Relaxed surfaces of GaFe3Li4O8 (P-4m2)

Miller indices refer to the conventional cell with roughly a = 4.0 Å, c = 8.7 Å. A slab's termination, or an adsorbate's site, needn't be the most stable one. Unless it was free, the lattice is the bulk crystal's, which may come from another functional.

A (101) slab (18 Fe, 6 Ga, 24 Li and 48 O atoms), relaxed in r2SCAN+rVV10+U with the first 32 atoms held:
96
Lattice="8.0733 0 0 -4.0252 9.5367 0 0 0 24.2176" pbc="T T F"
Li 0.014 8.86 10.725
Li 4.051 8.86 10.725
Li 2.032 4.215 10.777
Li 6.068 4.215 10.777
O 0.014 4.338 10.835
O 4.05 4.338 10.835
O -2.004 9.046 10.813
O 2.033 9.046 10.813
Fe 2.021 1.343 11.66
Fe 6.058 1.343 11.66
O 0.004 1.486 11.728
O 4.04 1.486 11.728
Ga 0.015 6.108 11.665
Ga 4.051 6.108 11.665
O -2.004 6.222 11.719
O 2.033 6.222 11.719
O 2.033 3.171 12.517
O 6.069 3.171 12.517
O 0.015 7.879 12.494
O 4.051 7.879 12.494
Fe 0.015 3.313 12.584
Fe 4.052 3.313 12.584
Fe -2.003 8.047 12.574
Fe 2.033 8.047 12.574
O 2.023 0.342 13.421
O 6.06 0.342 13.421
O 0.015 5.138 13.439
O 4.052 5.138 13.439
Li 0.005 0.485 13.488
Li 4.041 0.485 13.488
Li -2.003 5.251 13.493
Li 2.034 5.251 13.493
Li 0.002 1.401 7.143
Li 4.039 1.401 7.143
Li -2.003 6.201 7.149
Li 2.033 6.201 7.149
O 2.02 1.389 7.193
O 6.056 1.389 7.193
O 0.014 6.202 7.194
O 4.051 6.202 7.194
Fe 2.02 3.01 8.123
Fe 6.056 3.01 8.123
O 0.003 3.199 8.076
O 4.04 3.199 8.076
O -2.004 7.955 8.088
O 2.033 7.955 8.088
Ga 0.014 7.773 8.153
Ga 4.051 7.773 8.153
O 0.003 0.053 8.705
O 4.039 0.053 8.705
Fe 2.021 0.259 8.796
Fe 6.058 0.259 8.796
O -2.004 4.89 8.753
O 2.032 4.89 8.753
Fe 0.018 5.055 8.806
Fe 4.054 5.055 8.806
O 2.022 2.09 9.822
O 6.059 2.09 9.822
O 0.014 6.857 9.842
O 4.051 6.857 9.842
Li 0.004 2.364 9.944
Li 4.041 2.364 9.944
Li -2.004 7.046 9.918
Li 2.033 7.046 9.918
Li 0.015 7.072 14.309
Li 4.052 7.072 14.309
Li 2.033 2.409 14.355
Li 6.069 2.409 14.355
O 0.014 2.597 14.437
O 4.051 2.597 14.437
O -2.003 7.308 14.411
O 2.034 7.308 14.411
Ga 0.015 4.379 15.417
Ga 4.052 4.379 15.417
O 2.034 4.511 15.448
O 6.071 4.511 15.448
Fe -2.007 9.148 15.431
Fe 2.029 9.148 15.431
O 0.016 9.306 15.48
O 4.053 9.306 15.48
Fe 0.016 1.655 16.134
Fe 4.053 1.655 16.134
Fe -2.002 6.387 16.108
Fe 2.034 6.387 16.108
O 2.034 1.455 16.183
O 6.071 1.455 16.183
O 0.016 6.174 16.154
O 4.052 6.174 16.154
O 0.017 3.3 17.032
O 4.053 3.3 17.032
O -2.004 8.011 17.033
O 2.033 8.011 17.033
Li 2.034 3.27 17.079
Li 6.071 3.27 17.079
Li 0.014 7.993 17.066
Li 4.051 7.993 17.066

A (100) slab (18 Fe, 6 Ga, 24 Li and 48 O atoms), relaxed in r2SCAN+rVV10+U with the first 32 atoms held:
96
Lattice="8.0733 0 0 0.0123 8.6345 0 0 0 24.2396" pbc="T T F"
O 2.021 0.12 11.112
O 6.057 0.12 11.112
O 0.002 1.95 11.114
O 4.039 1.95 11.114
Fe 2.021 2.136 11.115
Fe 6.058 2.136 11.115
O 2.022 4.153 11.107
O 6.059 4.153 11.107
Li 4.04 4.311 11.107
Li 8.077 4.311 11.107
Li 2.032 6.537 11.109
Li 6.068 6.537 11.109
O 0.014 6.673 11.109
O 4.05 6.673 11.109
Ga 0.015 8.629 11.112
Ga 4.051 8.629 11.112
Li 0.003 2.083 13.132
Li 4.039 2.083 13.132
O 2.021 2.289 13.133
O 6.058 2.289 13.133
Fe 2.021 4.309 13.124
Fe 6.058 4.309 13.124
O 4.04 4.467 13.126
O 8.077 4.467 13.126
O 2.033 6.328 13.127
O 6.069 6.328 13.127
Fe 0.015 6.485 13.128
Fe 4.052 6.485 13.128
O 0.015 8.501 13.13
O 4.052 8.501 13.13
Li 2.034 8.626 13.131
Li 6.07 8.626 13.131
O 2.019 0.152 7.022
O 6.056 0.152 7.022
O 4.038 1.87 6.968
O 8.074 1.87 6.968
Li 4.042 4.505 6.977
Li 8.078 4.505 6.977
Li 2.03 6.615 7.016
Li 6.067 6.615 7.016
Fe 2.02 2.166 7.14
Fe 6.056 2.166 7.14
O 2.022 4.079 7.05
O 6.058 4.079 7.05
O 0.012 6.729 7.064
O 4.048 6.729 7.064
Ga 0.013 8.608 7.183
Ga 4.05 8.609 7.183
Fe 2.021 4.327 9.041
Fe 6.058 4.327 9.041
Li 4.039 2.12 9.103
Li 8.075 2.12 9.103
O 2.02 2.268 9.094
O 6.057 2.268 9.094
O 4.04 4.469 9.069
O 8.076 4.469 9.069
O 2.032 6.342 9.076
O 6.068 6.342 9.076
Fe 0.014 6.481 9.069
Fe 4.05 6.481 9.07
O 0.015 8.529 9.128
O 4.051 8.529 9.128
Li 2.033 8.625 9.119
Li 6.069 8.625 9.119
O 2.022 0.104 15.148
O 6.058 0.104 15.148
O 2.021 4.18 15.136
O 6.058 4.18 15.136
Li 4.039 4.302 15.141
Li 8.076 4.302 15.141
Li 2.035 6.532 15.14
Li 6.072 6.532 15.14
O 0.016 6.627 15.132
O 4.053 6.627 15.132
O 0.003 1.956 15.152
O 4.04 1.956 15.152
Fe 2.022 2.118 15.181
Fe 6.058 2.118 15.181
Ga 0.016 8.629 15.17
Ga 4.052 8.629 15.17
Fe 2.016 4.273 17.087
Fe 6.053 4.273 17.087
Fe 0.025 6.52 17.095
Fe 4.061 6.52 17.095
O 0.016 8.452 17.133
O 4.052 8.452 17.133
Li 2.023 0.048 17.212
Li 6.06 0.048 17.212
Li 0.003 2.007 17.234
Li 4.04 2.007 17.234
O 2.022 2.346 17.173
O 6.059 2.346 17.173
O 4.039 4.523 17.228
O 8.076 4.523 17.228
O 2.035 6.29 17.251
O 6.071 6.29 17.251

A (001) slab (12 Fe, 4 Ga, 16 Li and 32 O atoms), relaxed in r2SCAN+rVV10+U with the first 32 atoms held:
64
Lattice="5.7081 0 0 0 5.7093 0 0 0 29.5482" pbc="T T F"
O 1.409 1.43 11.421
O 4.263 4.284 11.421
Li 2.837 0.002 11.546
Ga 5.691 0.002 11.546
Ga 2.837 2.857 11.546
Li 5.691 2.857 11.546
O 4.264 1.43 11.671
O 1.41 4.284 11.671
O 5.69 0.001 13.501
O 2.836 2.856 13.501
Li 1.409 1.429 13.638
Li 4.263 4.283 13.638
Fe 4.263 1.429 13.687
Fe 1.409 4.284 13.687
O 2.836 0.002 13.844
O 5.69 2.856 13.844
O 4.255 1.422 15.705
O 1.401 4.277 15.705
Fe 5.682 2.848 15.863
Li 2.828 2.85 15.863
Fe 2.828 5.703 15.863
Li 5.682 5.705 15.863
O 1.401 1.422 16.022
O 4.255 4.277 16.022
O 2.82 0.002 17.883
O 5.674 2.856 17.883
Fe 1.392 1.429 18.039
Fe 4.246 4.284 18.039
Li 4.247 1.429 18.089
Li 1.393 4.283 18.089
O 5.674 0.001 18.225
O 2.82 2.856 18.225
O 4.27 1.422 7.076
O 1.416 4.277 7.076
Li 2.844 2.85 7.168
Li 5.698 5.705 7.168
Fe 5.7 2.848 7.283
Fe 2.846 5.703 7.283
O 1.416 1.423 7.373
O 4.27 4.277 7.373
O 2.839 0 9.249
O 5.693 2.854 9.249
Fe 1.416 1.423 9.407
Li 4.268 1.425 9.364
Li 1.414 4.28 9.364
Fe 4.27 4.277 9.407
O 2.84 2.853 9.594
O 5.694 5.708 9.594
O 1.392 1.429 20.053
O 4.246 4.284 20.053
Ga 5.673 0.002 20.18
Ga 2.819 2.856 20.18
Li 2.819 0.002 20.268
O 4.246 1.429 20.312
Li 5.673 2.857 20.268
O 1.392 4.284 20.312
O 5.673 0.001 22.143
O 2.819 2.856 22.143
Li 1.392 1.429 22.317
Fe 4.246 1.429 22.283
Fe 1.392 4.284 22.283
Li 4.246 4.284 22.317
O 2.819 0.002 22.496
O 5.673 2.856 22.496

A (001) slab (12 Fe, 4 Ga, 16 Li and 32 O atoms), relaxed in r2SCAN+rVV10+U with the first 32 atoms held:
64
Lattice="5.7081 0 0 0 5.7093 0 0 0 29.5789" pbc="T T F"
O 4.255 1.422 11.354
O 1.401 4.277 11.354
Fe 5.682 2.848 11.513
Li 2.828 2.85 11.513
Fe 2.828 5.703 11.513
Li 5.682 5.705 11.513
O 1.401 1.422 11.671
O 4.255 4.277 11.671
O 2.82 0.002 13.532
O 5.674 2.856 13.532
Fe 1.392 1.429 13.688
Li 4.247 1.429 13.738
Li 1.393 4.283 13.738
Fe 4.246 4.284 13.688
O 5.674 0.001 13.874
O 2.82 2.856 13.874
O 1.392 1.43 15.705
O 4.246 4.284 15.705
Li 2.819 0.002 15.83
Ga 5.673 0.002 15.83
Ga 2.819 2.857 15.83
Li 5.673 2.857 15.83
O 4.246 1.43 15.955
O 1.392 4.284 15.955
O 5.672 0.001 17.785
O 2.818 2.856 17.785
Li 1.391 1.429 17.921
Li 4.245 4.283 17.921
Fe 4.246 1.429 17.971
Fe 1.392 4.284 17.971
O 2.819 0.002 18.128
O 5.673 2.856 18.128
O 1.164 1.393 6.707
Li 5.404 2.795 6.74
O 4.552 4.469 6.843
Li 3.071 5.563 6.815
Ga 0.183 5.613 7.154
O 4.021 1.563 7.259
Ga 2.474 2.567 7.312
O 1.641 4.247 7.269
Li 4.283 4.28 9.018
O 0.04 0.04 9.095
O 2.75 2.795 9.218
Fe 4.269 1.431 9.279
Fe 1.432 4.289 9.352
O 5.673 2.869 9.494
O 2.86 5.697 9.512
Li 1.379 1.407 9.596
O 4.234 1.426 19.99
O 1.38 4.281 19.99
Fe 2.802 0.001 20.141
Fe 5.656 2.855 20.141
Li 5.66 -0.001 20.275
O 1.381 1.425 20.306
Li 2.806 2.854 20.275
O 4.235 4.28 20.306
O 2.803 0.001 22.185
O 5.657 2.855 22.185
Fe 1.374 1.432 22.274
Fe 4.228 4.286 22.274
Li 4.23 1.429 22.369
Li 1.375 4.284 22.369
O 5.657 0.001 22.468
O 2.803 2.856 22.468

A (103) slab (30 Fe, 10 Ga, 40 Li and 80 O atoms), relaxed in r2SCAN+rVV10+U with the first 64 atoms held:
160
Lattice="8.0733 0 0 -4.0269 14.8831 0 0 0 26.9554" pbc="T T F"
O 2.033 1.803 11.218
O 6.07 1.803 11.218
O 0.014 9.268 11.242
O 4.051 9.268 11.242
Li 0.014 4.589 11.648
Li 4.051 4.589 11.648
O 2.033 4.708 11.816
O 6.069 4.708 11.816
Li -1.994 12.112 11.754
Li 2.042 12.112 11.754
O 0.024 12.191 11.865
O 4.061 12.191 11.865
O 0.015 0.014 12.184
O 4.052 0.014 12.184
O -2.003 7.44 12.154
O 2.034 7.44 12.154
Li 2.034 0.086 12.287
Li 6.07 0.086 12.287
Li 0.015 7.532 12.284
Li 4.052 7.532 12.284
O 0.015 2.866 12.708
O 4.051 2.866 12.708
O -1.993 10.349 12.757
O 2.043 10.349 12.757
Fe 2.033 2.973 12.86
Fe 6.07 2.973 12.86
Fe 0.026 10.439 12.884
Fe 4.062 10.439 12.884
Fe 2.033 5.889 13.454
Fe 6.07 5.889 13.454
Ga 0.025 13.326 13.457
Ga 4.062 13.326 13.457
O 0.015 5.98 13.584
O 4.052 5.98 13.584
O -1.993 13.398 13.56
O 2.044 13.398 13.56
Li 0.015 1.301 13.989
Li 4.052 1.301 13.989
Li -1.993 8.824 14.096
Li 2.043 8.824 14.096
O 2.033 1.42 14.158
O 6.07 1.42 14.158
O 0.025 8.903 14.207
O 4.062 8.903 14.207
O 2.034 4.152 14.496
O 6.071 4.152 14.496
O 0.026 11.609 14.526
O 4.063 11.609 14.526
Li 0.016 4.244 14.626
Li 4.053 4.244 14.626
Li -1.992 11.681 14.629
Li 2.044 11.681 14.629
O 0.025 14.461 15.049
O 4.062 14.461 15.049
O 2.044 7.061 15.099
O 6.081 7.061 15.099
Fe 0.027 7.151 15.226
Fe 4.063 7.151 15.226
Fe -1.993 14.568 15.202
Fe 2.044 14.568 15.202
Fe 2.034 2.601 15.796
Fe 6.07 2.601 15.796
Ga 0.026 10.038 15.799
Ga 4.063 10.038 15.799
Li 2.032 3.786 7.221
Li 6.068 3.786 7.221
O 0.013 3.857 7.269
O 4.05 3.857 7.269
O 2.032 1.996 8.064
O 6.068 1.996 8.064
Fe 0.014 2.155 8.218
Fe 4.05 2.155 8.218
Ga 0.014 4.863 8.829
Ga 4.05 4.863 8.829
O 2.032 5.041 8.869
O 6.069 5.041 8.869
O 0.02 12.522 8.851
O 4.057 12.522 8.851
Fe -2.007 12.338 8.978
Fe 2.029 12.338 8.978
Li 2.031 0.676 9.443
Li 6.068 0.676 9.443
O 0.014 0.622 9.542
O 4.051 0.622 9.542
O -2.006 8.024 9.536
Li 0.013 8.011 9.5
O 2.031 8.024 9.536
Li 4.05 8.011 9.5
O 0.014 3.263 9.913
O 4.05 3.263 9.913
Li 2.032 3.376 10.003
Li 6.069 3.376 10.003
O -2.001 10.85 9.981
O 2.036 10.85 9.981
O 0.014 6.156 10.228
O 4.05 6.156 10.228
Li 0.016 10.93 10.161
Li 4.053 10.93 10.161
O -1.994 13.686 10.343
O 2.043 13.686 10.343
Fe 2.032 6.313 10.421
Fe 6.069 6.313 10.421
Fe 0.015 13.787 10.496
Fe 4.052 13.787 10.496
Ga 0.015 1.727 11.148
Ga 4.052 1.727 11.148
Fe -2.005 9.171 11.054
Fe 2.032 9.171 11.054
O -1.993 10.089 15.913
O 2.044 10.089 15.914
O 0.017 2.682 15.969
O 4.054 2.683 15.969
Li 2.045 5.479 16.303
Li 6.082 5.479 16.303
Li 0.026 12.892 16.352
Li 4.062 12.892 16.352
O -1.992 12.984 16.436
O 2.044 12.984 16.436
O 0.026 5.6 16.479
O 4.063 5.6 16.479
O 2.034 0.849 16.793
O 6.071 0.849 16.793
Li 0.016 0.824 16.887
Li 4.052 0.824 16.887
O 0.027 8.249 16.911
O 4.063 8.249 16.911
Li -1.992 8.38 16.893
Li 2.045 8.38 16.893
O 2.046 3.779 17.439
O 6.083 3.779 17.439
O 0.026 11.139 17.416
O 4.063 11.139 17.416
Fe 0.032 3.949 17.494
Fe 4.068 3.949 17.494
Fe -1.992 11.291 17.66
Fe 2.044 11.291 17.66
Fe -1.993 14.157 18.049
Fe 2.044 14.157 18.049
Ga 0.027 6.669 18.207
Ga 4.063 6.669 18.207
O 0.026 14.319 18.194
O 4.063 14.319 18.194
O 2.045 6.766 18.312
O 6.082 6.766 18.312
Li 0.026 9.532 18.536
Li 4.063 9.532 18.536
O -1.992 9.645 18.758
O 2.044 9.645 18.758
Li 2.047 4.861 19.119
Li 6.084 4.861 19.119
O 0.028 4.957 19.091
O 4.064 4.957 19.091
O -1.993 12.549 19.101
O 2.044 12.549 19.101
Li 0.026 12.715 19.201
Li 4.062 12.715 19.201
Fe -1.991 8.104 19.677
Fe 2.045 8.104 19.677
O 0.026 7.887 19.801
O 4.063 7.887 19.801
